Relaxed structures from a DFT study of gaseous TiOCl2; name: dichlorooxotitanium

They can include metastable forms and fragments. An ion may have rearranged or come apart. Learned potentials proposed many of the starting structures.

The neutral form of TiOCl2 (2 Cl, 1 O and 1 Ti atoms, singlet), relaxed in ωB97X-D3(BJ):
4
pbc="F F F"
Ti -0.027 0.02 -0.088
O -0.372 0.701 -1.466
Cl -1.648 0.018 1.428
Cl 2.048 -0.739 0.126

The cation of TiOCl2 (2 Cl, 1 O and 1 Ti atoms, charge +1, doublet), relaxed in ωB97X-D3(BJ):
4
pbc="F F F"
Ti -0.352 -0.406 -0.627
O -0.391 0.864 -1.507
Cl -0.823 0.068 1.546
Cl 1.567 -0.527 0.587

The anion of TiOCl2 (2 Cl, 1 O and 1 Ti atoms, charge -1, doublet), relaxed in ωB97X-D3(BJ):
4
pbc="F F F"
Ti -0.044 0.056 -0.151
O -0.451 0.683 -1.606
Cl -1.628 0.056 1.585
Cl 2.123 -0.795 0.172
